Relaxed structures from a DFT study of the aqueous cleavage of the Si-N bond of Si(NH2)-NH at a corner of the cage Si4(NH)6, whose other corners bear H (a cluster model of silicon nitride) by acid hydrolysis with H3O⁺; 3 further explicit waters

They can include metastable forms and fragments. Learned potentials proposed many of the starting structures.

The reactants' complex (20 H, 7 N, 4 O and 4 Si atoms, charge +1, singlet), relaxed in B3LYP-D4 in a continuum of water:
35
pbc="F F F"
N 0.815 2.576 0.503
Si 0.108 1.188 -0.118
N -1.621 1.223 0.003
Si -2.47 -0.128 -0.735
N -1.929 -1.535 0.139
Si -0.253 -1.884 0.073
N 0.275 -1.899 -1.558
Si -0.141 -0.513 -2.528
N -1.853 -0.292 -2.348
N 0.638 0.849 -1.733
N 0.531 -0.358 0.765
O 3.481 0.333 -1.778
O -2.427 1.336 2.773
O 3.347 -0.727 0.739
O -0.269 -0.181 3.492
H 1.786 2.817 0.317
H 0.458 3.035 1.339
H -1.997 2.136 -0.276
H -3.928 0.05 -0.681
H -2.38 -1.719 1.039
H 0.188 -3.02 0.89
H 1.198 -2.311 -1.716
H 0.291 -0.647 -3.926
H -2.424 -0.878 -2.964
H 0.653 1.698 -2.309
H 1.576 -0.48 0.773
H 3.653 -0.295 -2.496
H 0.26 -0.268 1.777
H 2.509 0.505 -1.815
H -3.298 0.915 2.84
H -2.201 1.304 1.812
H 3.565 -1.671 0.734
H 3.512 -0.417 -0.186
H -1.113 0.315 3.345
H -0.539 -1.054 3.814

The products' complex (20 H, 7 N, 4 O and 4 Si atoms, charge +1, singlet), relaxed in B3LYP-D4 in a continuum of water:
35
pbc="F F F"
N 0.827 3.1 0.814
Si 0.204 1.257 0.994
N -0.325 -0.677 1.388
Si -0.145 -1.986 0.169
N -1.145 -1.401 -1.104
Si -0.535 0.07 -1.837
N 1.022 -0.333 -2.459
Si 2.215 -1.397 -1.789
N 1.489 -2.025 -0.334
N 3.724 -0.686 -1.422
N -0.525 1.244 -0.572
O -3.043 0.332 2.45
O -0.7 1.759 2.287
O 1.807 0.85 1.19
O -3.721 -0.715 0.022
H 1.3 3.415 1.667
H 0.063 3.763 0.648
H 0.187 -0.918 2.246
H -0.602 -3.255 0.759
H -2.857 -0.943 -0.401
H -1.405 0.564 -2.92
H 1.377 0.276 -3.199
H 2.555 -2.479 -2.744
H 2.132 -2.574 0.242
H 3.805 0.147 -0.841
H -4.13 -0.07 -0.575
H -0.728 2.178 -0.933
H -1.309 -0.637 1.692
H -1.39 -2.12 -1.791
H 1.498 3.213 0.048
H -1.521 1.25 2.48
H -3.371 -0.035 1.589
H 2.049 -0.087 1.169
H 4.508 -0.773 -2.065
H -3.31 -0.306 3.129

An intermediate (20 H, 7 N, 4 O and 4 Si atoms, charge +1, singlet), relaxed in B3LYP-D4 in a continuum of water:
35
pbc="F F F"
N -2.206 1.528 -1.111
Si -0.741 0.817 -0.615
N -0.643 -0.821 -0.003
Si 0.803 -1.744 -0.172
N 2.137 -0.665 0.214
Si 2.276 0.787 -0.767
N 2.384 0.221 -2.412
Si 1.093 -0.794 -2.908
N 1.009 -2.145 -1.855
N -0.41 0.17 -2.516
N 0.795 1.652 -0.587
O -3.037 0.31 2.468
O -1.104 1.512 1.169
O -1.055 -1.255 3.509
O 0.949 0.441 2.575
H -2.772 2.108 -0.499
H -2.578 1.477 -2.053
H -1.112 -0.958 0.893
H 0.796 -2.939 0.687
H 3.03 -1.159 0.312
H 3.44 1.604 -0.386
H 2.702 0.905 -3.103
H 1.095 -1.132 -4.339
H 0.468 -2.943 -2.197
H -1.244 -0.373 -2.772
H 0.836 2.432 0.07
H -3.629 -0.195 1.889
H -0.442 1.014 -3.1
H -2.419 -0.357 2.863
H -0.347 1.268 1.768
H -1.922 1.124 1.618
H -0.282 -0.721 3.212
H -0.934 -2.124 3.098
H 1.517 0.052 1.86
H 1.546 0.9 3.185
